Relaxed structures from a DFT study of an N vacancy near the interface of Si3N4 on Si(111)

They can include metastable forms and reference structures, such as a clean host or a free molecule. Learned potentials proposed many of the starting structures, and made any amorphous part.

A periodic cell (H50N165Si344, charge +1), relaxed in HSE06:
559
Lattice="11.5491 13.3358 0 -11.5491 13.3358 0 -0.9832 0.6514 26.3475" pbc="T T T"
Si 1.672 16.668 0.443
Si -4.045 19.799 0.426
Si 1.615 3.405 0.489
Si -4.086 6.523 0.516
Si -0.373 6.697 0.49
Si -0.337 20.02 0.474
Si 3.641 6.92 0.563
Si 3.674 20.312 0.593
Si -5.857 10.222 0.732
Si 1.793 10.174 0.659
Si 5.708 10.186 0.696
Si 3.555 13.451 0.679
Si -0.334 13.603 0.724
Si 11.217 13.658 0.708
Si -6.23 16.939 0.688
Si 1.782 23.544 0.656
Si -8.065 13.543 0.757
Si 5.309 16.912 0.761
Si -2.221 10.223 0.938
Si -2.089 16.664 0.863
Si -2.213 23.561 0.923
Si -2.184 3.389 0.992
Si -4.057 13.509 1.119
Si 7.481 13.486 1.118
Si 1.713 19 1.141
Si 1.672 5.692 1.193
Si -0.217 9.001 1.276
Si -0.21 22.337 1.263
Si 7.501 8.824 1.36
Si -4.071 8.861 1.415
Si 3.703 9.093 1.45
Si -7.864 9.137 1.489
Si -9.975 12.418 1.489
Si -6.086 12.422 1.549
Si 1.615 12.39 1.474
Si 3.526 15.648 1.539
Si -8.041 15.738 1.548
Si -4.214 15.817 1.526
Si -2.153 18.949 1.539
Si -6.056 19.098 1.502
Si 5.473 19.094 1.547
Si -2.186 5.667 1.614
Si 5.488 12.364 1.564
Si 7.295 15.786 1.602
Si -0.207 2.414 1.711
Si -0.154 15.712 1.681
Si -2.124 12.408 1.8
Si 9.438 12.424 1.771
Si 1.709 19.017 3.637
Si 1.69 5.688 3.67
Si -0.212 9.009 3.724
Si -0.205 22.348 3.71
Si -4.092 8.983 3.81
Si 3.649 9.045 3.81
Si 7.464 8.966 3.768
Si -7.904 9.074 3.838
Si -2.173 5.707 3.946
Si -9.912 12.406 3.861
Si -6.057 12.419 3.887
Si 1.645 12.39 3.85
Si 5.491 12.391 3.895
Si -7.975 15.732 3.897
Si 3.571 15.693 3.889
Si 7.41 15.744 3.939
Si -4.121 15.761 3.884
Si -2.163 19.019 3.888
Si -6.009 19.082 3.868
Si 5.53 19.084 3.901
Si -0.229 2.383 4.021
Si -0.217 15.705 3.996
Si -2.116 12.388 4.079
Si 9.434 12.391 4.056
Si 1.708 7.899 4.537
Si 1.711 21.232 4.525
Si 3.593 4.624 4.625
Si -2.137 7.948 4.627
Si 7.439 11.235 4.583
Si -7.97 11.29 4.622
Si -4.121 11.252 4.602
Si 3.578 11.26 4.612
Si 3.59 17.933 4.613
Si -0.196 17.955 4.622
Si -2.131 21.265 4.585
Si -0.208 4.627 4.659
Si 5.542 7.948 4.666
Si -6.017 7.957 4.687
Si -0.204 11.208 4.676
Si -9.86 14.602 4.739
Si -6.033 14.641 4.676
Si -2.196 14.642 4.726
Si 1.688 14.581 4.737
Si 5.505 14.611 4.698
Si 9.351 14.635 4.745
Si -4.103 17.956 4.685
Si 7.438 17.954 4.71
Si -0.208 24.547 4.673
Si 1.7 7.899 6.931
Si 1.701 21.24 6.92
Si -0.243 4.609 7.022
Si -2.163 7.94 6.99
Si 5.525 7.946 7.02
Si -6.028 7.957 7.037
Si -7.954 11.286 6.961
Si -4.133 11.281 6.975
Si -0.228 11.268 7.016
Si 3.591 11.265 6.953
Si 7.421 11.267 6.958
Si -6.021 14.636 7.035
Si 5.52 14.618 7.046
Si -7.949 17.938 7.016
Si -4.094 17.949 7.033
Si -0.242 17.94 6.993
Si 3.596 17.927 7.003
Si -2.16 21.265 6.957
Si -0.23 24.606 7.013
Si -4.095 4.614 7.051
Si -9.861 14.615 7.085
Si -2.203 14.622 7.077
Si 1.682 14.603 7.081
Si 9.349 14.616 7.09
Si 1.692 10.131 7.709
Si -2.191 10.177 7.709
Si -0.226 20.156 7.744
Si -2.189 23.5 7.695
Si 1.694 23.478 7.706
Si -4.104 6.839 7.792
Si -0.229 6.825 7.768
Si 3.614 6.807 7.808
Si -6.047 10.191 7.8
Si 5.506 10.176 7.782
Si -11.8 13.513 7.832
Si -7.924 13.485 7.789
Si -0.259 13.511 7.828
Si 3.616 13.465 7.784
Si 7.416 13.481 7.847
Si -2.178 16.837 7.844
Si 1.662 16.844 7.834
Si 5.542 16.845 7.844
Si 3.61 20.137 7.791
Si -4.098 20.171 7.778
Si -2.177 3.498 7.859
Si 1.667 3.516 7.854
Si -4.134 13.495 7.854
Si -6.004 16.853 7.853
Si -2.2 10.18 10.033
Si 1.684 10.159 10.028
Si -2.2 23.507 10.021
Si 1.686 23.516 10.029
Si -4.131 6.828 10.141
Si -0.238 6.815 10.12
Si 5.494 10.173 10.144
Si -7.915 13.476 10.124
Si 3.626 13.458 10.115
Si -0.232 20.149 10.095
Si -4.125 20.158 10.131
Si -2.196 3.48 10.234
Si 1.647 3.525 10.233
Si 3.627 6.78 10.183
Si -6.056 10.193 10.161
Si -0.26 13.549 10.199
Si 7.403 13.477 10.239
Si -11.801 13.554 10.202
Si -2.205 16.815 10.223
Si 5.573 16.848 10.226
Si -5.976 16.853 10.243
Si 1.641 16.856 10.209
Si 3.622 20.117 10.162
Si -4.149 13.488 10.251
Si -0.259 9.075 10.726
Si -0.252 22.409 10.703
Si 3.557 9.021 10.841
Si -4.105 9.067 10.831
Si 1.687 12.375 10.837
Si -7.934 15.706 10.831
Si 3.613 15.7 10.794
Si -4.103 22.393 10.829
Si 3.556 22.359 10.823
Si -2.198 5.734 10.887
Si -9.853 12.399 10.862
Si -2.178 12.369 10.878
Si 9.377 12.365 10.863
Si -2.187 19.069 10.871
Si 1.679 5.759 11.029
Si 1.682 19.088 11.005
Si -0.277 2.442 11.121
Si 5.474 12.348 11.075
Si -6.077 12.37 11.106
Si 7.454 15.683 11.134
Si -0.284 15.78 11.1
Si -5.986 19.064 11.117
Si 5.548 19.059 11.097
Si -4.1 15.688 11.155
Si -0.3 9.085 13.017
Si -0.292 22.42 12.992
Si -4.163 9.089 13.147
Si -7.948 15.717 13.128
Si 3.599 15.712 13.086
Si -4.163 22.412 13.149
Si 3.458 22.389 13.135
Si -2.215 5.804 13.214
Si 3.458 9.043 13.159
Si -2.185 12.346 13.201
Si 9.37 12.346 13.185
Si 1.65 12.421 13.162
Si -9.891 12.47 13.198
Si -2.188 19.135 13.196
Si 1.754 5.817 13.426
Si 1.761 19.146 13.399
Si -6.163 12.338 13.544
Si 5.39 12.303 13.499
Si -0.312 15.904 13.537
Si 5.585 19.081 13.544
Si -0.307 2.574 13.562
Si -4.083 15.648 13.635
Si 7.477 15.65 13.602
Si -5.933 19.081 13.574
Si -2.205 8.05 13.888
Si -0.222 11.261 13.898
Si 1.652 14.672 13.922
Si -2.192 21.378 13.869
Si -0.21 24.599 13.868
Si -6.128 8.107 13.985
Si 5.423 8.104 14.015
Si 7.442 11.247 13.988
Si -4.119 11.256 14.008
Si -9.881 14.722 14.025
Si 1.504 8.078 14.099
Si -8.178 11.136 14.149
Si -7.899 17.847 14.088
Si 3.637 17.835 14.084
Si 1.514 21.408 14.068
Si -0.278 5.039 14.237
Si 3.371 11.126 14.165
Si 5.349 14.546 14.226
Si -0.255 18.37 14.224
Si -2.028 14.401 14.288
Si 9.527 14.394 14.288
Si -6.236 14.576 14.331
Si -3.943 4.653 14.356
Si -3.881 17.976 14.364
H -3.931 11.057 15.477
H 7.616 11.057 15.459
N -1.903 8.233 15.609
N -6.176 8.737 15.599
N 5.362 8.726 15.636
N 0.13 11.257 15.638
N 1.984 14.706 15.614
N -1.879 21.541 15.588
N 0.123 24.564 15.609
N -9.588 14.819 15.731
N 3.526 17.208 15.691
N -7.992 17.255 15.694
N -0.603 5.877 15.849
N 1.002 8.456 15.82
N -8.577 10.471 15.789
N 2.973 10.479 15.82
H -4.4 15.425 15.812
H 7.235 15.457 15.771
N 1.023 21.773 15.792
N -1.72 13.618 15.867
N 9.819 13.58 15.858
N -0.53 19.19 15.852
H -2.209 9.13 15.972
N 4.819 14.541 15.956
H -2.178 22.438 15.956
N -3.534 4.783 16.072
N -6.77 14.612 16.059
Si 3.364 15.518 16.131
N -3.367 18.05 16.056
H 6.117 8.394 16.23
H -5.392 8.453 16.178
Si -0.459 7.63 16.333
Si 1.301 10.138 16.338
H 1.502 14.136 16.308
Si -8.209 15.621 16.303
Si -0.431 20.948 16.31
Si 1.305 23.456 16.304
H -10.032 14.172 16.384
Si -7.273 9.597 16.596
Si 4.265 9.588 16.636
Si -0.605 25.731 16.649
H -0.354 3.204 16.717
Si -1.896 5.015 16.673
Si -0.615 12.42 16.676
Si -1.773 18.313 16.719
N -4.338 15.515 16.825
N 7.195 15.522 16.786
H -0.198 16.489 16.792
N -1.328 3.401 16.905
N -1.114 16.76 17.117
N 7.042 12.946 17.238
Si -2.822 13.402 17.188
Si 8.758 13.354 17.207
Si 5.986 14.387 17.236
N -4.534 13.002 17.252
Si -4.378 17.21 17.273
Si 7.063 17.202 17.296
Si 3.961 17.606 17.336
Si -7.477 17.747 17.284
Si -5.627 14.484 17.367
H 3.239 7.632 17.54
H -8.088 12.457 17.544
N -5.857 17.878 17.505
H 3.161 21.019 17.494
H -3.382 21.202 17.526
H 2.076 5.507 17.63
H -3.379 7.918 17.558
H 3.441 12.375 17.559
N 5.553 17.749 17.645
N -6.367 10.583 17.664
N 5.153 10.606 17.699
N -1.924 11.923 17.659
N -10.929 13.082 17.703
N -1.888 25.243 17.676
N 3.638 8.527 17.811
N 0.606 13.098 17.757
N 3.155 16.01 17.759
H 1.948 18.669 17.817
N 3.637 21.87 17.763
N -8.307 16.259 17.882
N 3.001 5.58 18.035
N 0.978 10.451 18.047
Si -4.965 11.502 18.023
N -0.718 21.504 18.039
N 0.962 23.763 18.004
N -0.729 8.174 18.069
Si 6.586 11.472 18.052
N -2.042 5.825 18.186
H -11.298 13.896 18.187
H 0.224 13.903 18.247
N 2.89 18.68 18.192
N -1.979 19.158 18.206
Si -1.953 2.713 18.336
Si -2.3 7.457 18.423
Si -2.284 20.79 18.392
N -3.738 10.344 18.515
N 7.835 10.348 18.524
N -8.372 12.19 18.48
N 3.188 12.261 18.537
N -2.185 14.353 18.481
N 9.344 14.369 18.462
Si -1.835 16.013 18.453
Si -10.034 11.967 18.69
N -3.331 16.914 18.681
N 8.107 16.928 18.684
Si 1.511 11.996 18.759
N 5.156 14.571 18.871
H -1.614 5.36 18.977
N -6.471 14.785 18.991
H -1.426 18.777 18.964
Si 0.06 22.706 19.024
Si 0.071 9.372 19.055
Si -7.139 11.199 19.148
Si -2.347 11.2 19.12
Si 3.635 15.233 19.089
Si -2.329 24.552 19.143
H 0.075 3.535 19.222
Si 4.407 11.197 19.211
Si -7.146 8.449 19.279
Si 4.409 8.424 19.327
N -5.467 8.123 19.39
H -4.345 14.336 19.448
Si -7.812 15.932 19.44
N -5.45 21.465 19.4
N -0.665 2.902 19.492
N 5.894 12.007 19.528
N -5.7 12.085 19.452
H 7.272 14.352 19.498
H 0.045 16.822 19.625
Si -4.238 9.252 19.678
Si -4.222 22.593 19.686
Si 3.067 5.629 19.751
N -0.594 16.049 19.766
Si -3.014 13.92 19.898
H -9.938 15.132 19.918
Si 3.011 19.015 19.864
N -3.122 7.778 20.018
N -1.237 10.171 20.007
Si 8.635 13.994 19.967
N -3.086 21.127 19.986
N -1.236 23.487 20
Si -6.054 13.586 20.134
N 3.634 20.567 20.124
Si -3.855 4.178 20.207
N 3.687 7.171 20.183
N -7.458 9.878 20.242
Si 5.636 13.531 20.177
H 1.656 15.066 20.241
Si -3.773 17.522 20.176
N 4.073 9.859 20.285
N -3.037 12.279 20.302
N 8.567 12.317 20.33
N -7.502 17.54 20.271
N -4.934 18.765 20.28
N 6.494 18.761 20.334
N 1.148 22.41 20.35
N 1.171 9.068 20.371
N -10.104 12.014 20.423
N 1.507 6.157 20.533
Si -4.779 7.029 20.507
N 1.48 12.073 20.501
N 2.62 15.319 20.456
N -9.129 15.368 20.486
Si -4.717 20.363 20.477
N 1.492 19.548 20.648
Si 2.177 7.745 20.849
H -2.524 7.895 20.842
N 3.811 17.73 20.789
H -2.488 21.244 20.81
N -2.352 4.551 20.949
Si 2.169 21.137 20.86
N -2.264 17.769 20.966
Si -1.254 3.176 21.064
N -4.383 9.932 21.214
N 7.179 9.914 21.224
N -7.247 12.924 21.218
N 4.326 13.025 21.245
N -2.603 14.972 21.172
N 9.081 15.171 21.16
Si -1.495 16.223 21.207
N -4.82 16.583 21.2
Si -6.058 17.777 21.207
N 6.675 16.591 21.283
Si 1.357 10.576 21.397
Si 5.473 17.824 21.396
Si 1.321 23.879 21.368
N -5.118 14.008 21.536
Si -8.854 12.569 21.591
N 6.567 13.982 21.553
Si 2.762 16.614 21.636
Si -3.838 11.523 21.713
Si 7.713 11.523 21.722
N 0.306 3.952 21.787
Si -1.348 10.115 21.788
Si 2.731 12.688 21.77
Si -1.346 23.41 21.776
Si 0.656 5.606 21.905
Si -7.794 9.758 22.008
Si -4.099 15.266 21.962
Si 7.546 15.31 22.007
N 1.163 17.269 22.01
Si 3.731 9.72 22.058
Si 0.95 18.956 22.142
N -5.055 7.374 22.184
Si -9.495 15.36 22.199
N -4.954 20.661 22.167
N -8.855 11.012 22.326
N 2.685 8.337 22.392
N 2.727 11.035 22.384
N 2.727 21.73 22.374
Si -2.143 5.077 22.527
N -0.848 6.223 22.537
N 0.13 10.475 22.528
Si -6.144 13.122 22.541
Si -1.96 18.322 22.505
N 0.117 23.807 22.519
Si -4.985 9.003 22.553
N -2.452 11.172 22.597
Si 5.443 13.18 22.581
Si -4.975 22.292 22.551
N -2.458 24.437 22.595
N -9.145 13.739 22.744
N -0.645 19.396 22.664
N -1.893 21.962 22.745
N -1.945 8.711 22.765
N -6.289 18.314 22.872
N -5.037 11.928 22.987
N 6.494 11.901 22.977
N -1.301 16.645 23.034
N 5.263 18.361 23.046
H 2.596 5.508 23.124
N -6.493 9.627 23.05
N 5.059 9.55 23.058
N 3.446 16.135 23.129
N -10.966 15.295 23.18
N -8.221 16.072 23.244
N -1.643 3.588 23.337
N 1.682 5.926 23.277
N 0.912 14.908 23.3
N -3.33 18.796 23.301
H 2.888 19.084 23.293
N -3.465 5.588 23.366
Si 0.485 16.541 23.406
Si -4.97 19.388 23.377
Si 0.065 3.555 23.482
Si -5.057 6.177 23.484
N 1.938 19.408 23.463
Si 2.771 14.45 23.62
N -3.741 15.241 23.634
Si -1.07 7.494 23.669
N 7.734 15.248 23.697
Si -0.971 20.787 23.678
Si 1.963 7.578 23.782
Si -2.659 9.932 23.792
Si 2.086 21.071 23.845
Si -2.651 23.185 23.776
N 4.811 13.963 23.916
N -6.62 13.913 23.989
Si -8.275 14.452 24.014
Si -7.126 17.199 23.994
N 0.415 8.234 24.141
N -4.285 9.561 24.075
Si -5.608 10.698 24.072
Si 5.935 10.665 24.055
Si 4.464 17.185 24.113
N 0.475 21.601 24.145
N -4.281 22.854 24.071
Si 0.172 9.965 24.181
Si 0.168 23.324 24.178
Si -5.194 14.834 24.55
Si -2.309 15.89 24.455
Si -2.468 2.666 24.563
Si 6.217 14.801 24.551
N -1.397 10.179 24.911
H -9.6 11.32 24.944
Si -10.985 15.078 24.887
N -5.931 16.301 24.86
N -1.405 23.467 24.904
Si -3.159 5.731 25.049
H 3.887 8.04 24.954
H 2.007 11.216 24.967
Si 0.554 14.877 24.98
N 5.621 16.304 25.002
Si -3.06 19.009 24.99
H -7.592 8.346 25.072
N 0.644 16.69 25.134
N -4.698 19.71 25.131
N -1.782 20.212 25.14
N 0.596 3.523 25.151
N -4.768 6.501 25.221
N -1.833 6.893 25.161
N 2.971 7.662 25.167
H 4.831 12.234 25.16
H -6.629 12.268 25.232
H -5.251 16.976 25.202
N 3.059 21.243 25.231
N -1.216 1.485 25.329
N 1.121 10.838 25.271
H -1.437 11.099 25.329
N 2.135 14.172 25.315
N -1.224 14.695 25.31
H 6.391 16.919 25.253
H -8.095 18.943 25.306
N 1.092 24.229 25.266
H -1.487 24.391 25.307
N -6.478 11.274 25.397
N 5.048 11.253 25.364
N -9.408 14.36 25.369
N -2.763 17.314 25.449
N -7.622 18.05 25.38
H 3.186 18.75 25.393
N 3.83 17.977 25.465
N -2.987 4.049 25.587
H -3.921 13.239 25.579
H 7.543 13.207 25.552
H -3.41 11.258 25.849
H 8.155 11.253 25.833
N -4.495 14.033 25.83
N 6.951 13.981 25.815
